Relaxed structures from a DFT study of these cases:
- the Ti-H pair (Ti on Mo's site and interstitial H) in Mo (Im-3m); 108-site supercell
- Ti on Mo's site in Mo (Im-3m); 108-site supercell
- interstitial H in Mo (Im-3m); 108-site supercell

They can include metastable forms, forms that only their symmetry keeps from distorting, and reference structures, such as a clean host or a free molecule. Many lattices were held, and may come from another functional. Learned potentials proposed many of the starting structures, and made any amorphous part.

A supercell with Ti in place of Mo and interstitial H (1 H, 107 Mo and 1 Ti atoms), relaxed in r2SCAN:
109
Lattice="0 -9.4647 -9.4647 9.4647 -9.4647 0 -9.4647 -9.4647 0" pbc="T T T"
Mo -6.305 -15.773 -9.461
Mo -3.154 -15.773 -9.463
Mo -0.001 -15.773 -9.463
Mo 3.15 -15.773 -9.461
Mo 1.575 -23.657 -7.889
Ti -1.577 -23.6 -7.923
Mo -4.733 -20.503 -7.887
Mo -1.577 -20.504 -7.89
Mo 1.579 -20.503 -7.887
Mo 4.732 -20.508 -7.887
Mo -7.883 -17.356 -7.888
Mo -4.732 -17.352 -7.886
Mo 1.577 -17.352 -7.886
Mo 4.728 -17.356 -7.888
Mo 7.887 -17.408 -7.924
Mo -1.577 -17.349 -7.887
Mo -4.731 -14.197 -7.886
Mo -1.577 -14.199 -7.887
Mo 1.577 -14.197 -7.886
Mo 4.735 -14.192 -7.889
Mo -1.577 -11.053 -7.89
Mo 1.578 -11.043 -7.887
H 7.887 -15.762 -7.091
Mo 0.01 -22.071 -6.303
Mo -6.308 -18.929 -6.311
Mo -3.154 -18.924 -6.312
Mo -0.001 -18.924 -6.312
Mo 3.153 -18.929 -6.311
Mo -9.407 -15.775 -6.278
Mo -6.302 -15.773 -6.308
Mo -3.153 -15.773 -6.311
Mo -0.002 -15.773 -6.311
Mo 3.147 -15.773 -6.308
Mo 6.252 -15.775 -6.278
Mo -6.307 -12.62 -6.31
Mo -3.154 -12.62 -6.311
Mo -0.001 -12.62 -6.311
Mo 3.152 -12.62 -6.31
Mo 6.3 -12.607 -6.303
Mo -3.158 -9.468 -6.31
Mo 0.003 -9.468 -6.31
Mo -1.577 -20.501 -4.734
Mo 1.572 -20.511 -4.738
Mo -4.732 -17.354 -4.73
Mo -1.577 -17.351 -4.735
Mo 1.577 -17.354 -4.73
Mo 4.728 -17.352 -4.729
Mo -7.879 -14.193 -4.725
Mo -4.731 -14.197 -4.731
Mo -1.577 -14.198 -4.735
Mo 1.577 -14.197 -4.731
Mo 4.724 -14.193 -4.725
Mo 7.887 -14.181 -4.724
Mo -4.734 -11.041 -4.729
Mo -1.577 -11.045 -4.735
Mo 1.58 -11.041 -4.729
Mo 4.737 -11.046 -4.738
Mo -1.577 -7.899 -4.719
Mo 1.582 -7.887 -4.729
Mo -3.153 -18.929 -3.157
Mo -0.002 -18.929 -3.157
Mo -6.307 -15.772 -3.153
Mo -3.153 -15.773 -3.158
Mo -0.002 -15.773 -3.158
Mo 3.152 -15.772 -3.153
Mo -6.308 -12.618 -3.153
Mo -3.154 -12.62 -3.159
Mo -0.001 -12.62 -3.159
Mo 3.153 -12.618 -3.153
Mo 6.309 -12.619 -3.152
Mo -6.31 -9.464 -3.154
Mo -3.155 -9.465 -3.154
Mo 0 -9.465 -3.154
Mo 3.155 -9.464 -3.154
Mo 0.001 -3.154 -3.152
Mo -3.155 -6.308 -3.148
Mo 0.001 -6.308 -3.148
Mo -1.577 -17.354 -1.586
Mo 1.573 -17.348 -1.573
Mo -4.733 -14.196 -1.579
Mo -1.577 -14.197 -1.576
Mo 1.578 -14.196 -1.579
Mo 4.731 -14.198 -1.577
Mo -7.883 -11.041 -1.581
Mo -4.728 -11.047 -1.573
Mo -1.577 -11.038 -1.581
Mo 1.573 -11.047 -1.573
Mo 4.728 -11.041 -1.581
Mo 7.887 -11.045 -1.58
Mo -4.734 -7.889 -1.577
Mo -1.577 -7.886 -1.577
Mo 1.58 -7.889 -1.577
Mo 4.737 -7.883 -1.573
Mo -1.577 -4.734 -1.576
Mo 1.578 -4.733 -1.577
Mo 0.017 -15.783 -0.019
Mo -3.167 -12.603 -0.015
Mo 0.012 -12.603 -0.015
Mo 3.158 -12.619 0.001
Mo -6.309 -9.465 0
Mo -3.154 -9.459 0
Mo -0.001 -9.459 0
Mo 3.154 -9.465 0
Mo 6.306 -9.475 -0.008
Mo 6.293 -6.318 -0.019
Mo -3.155 -3.157 -0.001
Mo 0 -3.157 -0.001
Mo 3.152 -3.155 0.001
Mo 0.003 -0.011 -0.008

A supercell with Ti in place of Mo and interstitial H (1 H, 107 Mo and 1 Ti atoms), relaxed in r2SCAN:
109
Lattice="0 -9.4647 -9.4647 9.4647 -9.4647 0 -9.4647 -9.4647 0" pbc="T T T"
Mo -3.154 -18.929 -9.462
Mo -0.001 -18.929 -9.462
Mo -3.154 -15.775 -9.463
Mo -0.001 -15.775 -9.463
Mo 7.887 -17.383 -7.951
Ti -1.577 -23.656 -7.891
Mo 1.58 -23.654 -7.892
Mo -4.733 -20.504 -7.887
Mo -1.577 -20.515 -7.886
Mo 1.578 -20.504 -7.887
Mo 4.732 -20.507 -7.888
Mo -7.881 -17.354 -7.891
Mo -4.731 -17.352 -7.887
Mo -1.577 -17.352 -7.885
Mo 1.576 -17.352 -7.887
Mo 4.726 -17.354 -7.891
Mo -4.73 -14.196 -7.887
Mo -1.577 -14.199 -7.887
Mo 1.575 -14.196 -7.887
Mo 4.729 -14.189 -7.892
Mo -1.577 -11.049 -7.888
Mo 1.578 -11.042 -7.888
Mo 0.009 -22.071 -6.302
Mo -6.305 -18.927 -6.312
Mo -3.153 -18.925 -6.311
Mo -0.002 -18.925 -6.311
Mo 3.15 -18.927 -6.312
H 7.887 -16.521 -6.326
Mo -6.296 -15.771 -6.31
Mo -3.151 -15.773 -6.31
Mo -0.003 -15.773 -6.31
Mo 3.141 -15.771 -6.31
Mo -9.39 -15.748 -6.303
Mo 6.235 -15.748 -6.303
Mo -6.305 -12.617 -6.31
Mo -3.153 -12.619 -6.31
Mo -0.002 -12.619 -6.31
Mo 3.15 -12.617 -6.31
Mo 6.301 -12.606 -6.302
Mo -3.166 -9.476 -6.311
Mo 0.011 -9.476 -6.311
Mo -1.577 -20.505 -4.733
Mo 1.572 -20.51 -4.738
Mo -4.731 -17.353 -4.731
Mo -1.577 -17.352 -4.735
Mo 1.576 -17.353 -4.731
Mo 4.73 -17.348 -4.733
Mo -7.876 -14.188 -4.726
Mo -4.73 -14.195 -4.731
Mo -1.577 -14.199 -4.732
Mo 1.575 -14.195 -4.731
Mo 4.721 -14.188 -4.726
Mo 7.887 -14.184 -4.726
Mo -4.735 -11.04 -4.728
Mo -1.577 -11.047 -4.731
Mo 1.58 -11.04 -4.728
Mo 4.738 -11.045 -4.738
Mo -1.577 -7.918 -4.678
Mo 1.579 -7.883 -4.733
Mo -3.153 -18.93 -3.158
Mo -0.002 -18.93 -3.158
Mo -6.307 -15.772 -3.154
Mo -3.153 -15.774 -3.158
Mo -0.001 -15.774 -3.158
Mo 3.152 -15.772 -3.154
Mo -6.308 -12.618 -3.153
Mo -3.154 -12.621 -3.156
Mo -0.001 -12.621 -3.156
Mo 3.153 -12.618 -3.153
Mo 6.309 -12.62 -3.153
Mo -6.311 -9.464 -3.155
Mo 3.156 -9.464 -3.155
Mo 0.001 -3.156 -3.153
Mo -3.157 -9.472 -3.147
Mo 0.003 -9.472 -3.147
Mo -3.158 -6.308 -3.149
Mo 0.003 -6.308 -3.149
Mo -1.577 -17.356 -1.589
Mo 1.572 -17.347 -1.575
Mo -4.734 -14.197 -1.579
Mo -1.577 -14.2 -1.57
Mo 1.579 -14.197 -1.579
Mo 4.731 -14.197 -1.577
Mo -7.883 -11.042 -1.581
Mo -4.728 -11.049 -1.571
Mo -1.577 -11.044 -1.576
Mo 1.573 -11.049 -1.571
Mo 4.728 -11.042 -1.581
Mo 7.887 -11.044 -1.581
Mo -4.734 -7.89 -1.578
Mo -1.577 -7.89 -1.57
Mo 1.579 -7.89 -1.578
Mo 4.737 -7.883 -1.575
Mo -1.577 -4.735 -1.574
Mo 1.578 -4.733 -1.577
Mo 0.011 -15.783 -0.012
Mo -3.164 -12.613 -0.007
Mo 0.009 -12.613 -0.007
Mo 3.159 -12.619 0
Mo -9.461 -9.475 -0.009
Mo -6.308 -9.465 0.001
Mo 3.154 -9.465 0.001
Mo 6.306 -9.475 -0.009
Mo -6.306 -6.309 0.001
Mo 3.151 -6.309 0.001
Mo 6.299 -6.318 -0.012
Mo -3.154 -3.157 0
Mo -0.001 -3.157 0
Mo 3.151 -3.154 0

A supercell with Ti in place of Mo and interstitial H (1 H, 107 Mo and 1 Ti atoms), relaxed in r2SCAN:
109
Lattice="0 -9.4647 -9.4647 9.4647 -9.4647 0 -9.4647 -9.4647 0" pbc="T T T"
Mo -6.308 -18.929 -9.464
Mo -3.153 -18.927 -9.462
Mo 0 -18.928 -9.461
Mo 3.155 -18.931 -9.464
Mo -3.154 -15.774 -9.463
Mo 0.001 -15.774 -9.462
Mo 7.922 -17.345 -7.956
Ti -1.578 -23.66 -7.888
Mo 1.569 -23.661 -7.888
Mo -4.735 -20.504 -7.887
Mo -1.579 -20.514 -7.886
Mo 1.576 -20.506 -7.887
Mo 4.724 -20.515 -7.891
Mo -7.878 -17.353 -7.888
Mo -4.73 -17.353 -7.887
Mo -1.577 -17.352 -7.884
Mo 1.578 -17.353 -7.886
Mo 4.72 -17.353 -7.899
Mo -4.734 -14.199 -7.887
Mo -1.578 -14.198 -7.887
Mo 1.577 -14.196 -7.887
Mo 4.733 -14.189 -7.891
Mo -1.576 -11.046 -7.891
Mo 1.578 -11.041 -7.889
Mo 0.005 -22.074 -6.302
Mo -6.309 -18.928 -6.311
Mo -3.155 -18.926 -6.311
Mo -0.003 -18.927 -6.311
Mo 3.148 -18.93 -6.311
H 7.121 -17.352 -6.309
Mo -9.446 -15.772 -6.303
Mo -6.307 -15.775 -6.31
Mo -3.155 -15.776 -6.31
Mo -0.003 -15.775 -6.31
Mo 3.146 -15.773 -6.31
Mo 6.269 -15.725 -6.302
Mo -6.31 -12.623 -6.311
Mo -3.157 -12.629 -6.31
Mo -0.003 -12.623 -6.31
Mo 3.15 -12.617 -6.31
Mo 6.299 -12.605 -6.301
Mo -3.188 -9.525 -6.31
Mo 0.01 -9.478 -6.311
Mo -1.579 -20.505 -4.732
Mo 1.571 -20.512 -4.738
Mo -4.731 -17.354 -4.731
Mo -1.577 -17.352 -4.735
Mo 1.579 -17.354 -4.732
Mo 4.726 -17.345 -4.727
Mo -7.887 -14.197 -4.73
Mo -4.734 -14.199 -4.732
Mo -1.578 -14.198 -4.733
Mo 1.576 -14.196 -4.732
Mo 4.723 -14.188 -4.727
Mo 7.887 -14.193 -4.736
Mo -4.742 -11.049 -4.726
Mo -1.576 -11.045 -4.728
Mo 1.58 -11.04 -4.729
Mo 4.736 -11.045 -4.738
Mo -1.542 -7.888 -4.663
Mo 1.581 -7.882 -4.737
Mo -3.153 -18.929 -3.157
Mo -0.001 -18.93 -3.158
Mo -6.308 -15.773 -3.155
Mo -3.153 -15.774 -3.159
Mo 0 -15.774 -3.16
Mo 3.154 -15.771 -3.155
Mo -6.312 -12.622 -3.154
Mo -3.155 -12.622 -3.157
Mo -0.001 -12.621 -3.156
Mo 3.153 -12.62 -3.153
Mo 6.31 -12.619 -3.153
Mo -6.31 -9.466 -3.155
Mo 3.157 -9.464 -3.155
Mo -0.001 -3.155 -3.152
Mo -3.154 -9.468 -3.149
Mo 0.007 -9.469 -3.144
Mo -3.155 -6.305 -3.148
Mo 0.007 -6.305 -3.143
Mo -1.575 -17.353 -1.591
Mo 1.576 -17.347 -1.576
Mo -4.734 -14.197 -1.58
Mo -1.578 -14.197 -1.571
Mo 1.58 -14.196 -1.58
Mo 4.731 -14.196 -1.577
Mo -7.883 -11.041 -1.581
Mo -4.727 -11.048 -1.572
Mo -1.577 -11.042 -1.575
Mo 1.574 -11.049 -1.571
Mo 4.73 -11.041 -1.581
Mo 7.888 -11.042 -1.58
Mo -4.732 -7.889 -1.576
Mo -1.574 -7.888 -1.565
Mo 1.583 -7.889 -1.577
Mo 4.74 -7.882 -1.577
Mo -1.577 -4.732 -1.575
Mo 1.58 -4.73 -1.577
Mo 0.015 -15.778 -0.017
Mo -3.164 -12.611 -0.007
Mo 0.008 -12.612 -0.007
Mo 3.155 -12.621 -0.001
Mo -9.457 -9.471 -0.01
Mo 6.31 -9.47 -0.005
Mo -6.307 -6.309 0
Mo 3.153 -6.308 0
Mo 6.302 -6.314 -0.013
Mo -3.155 -3.157 0.001
Mo 0 -3.156 0
Mo 3.151 -3.155 -0.001
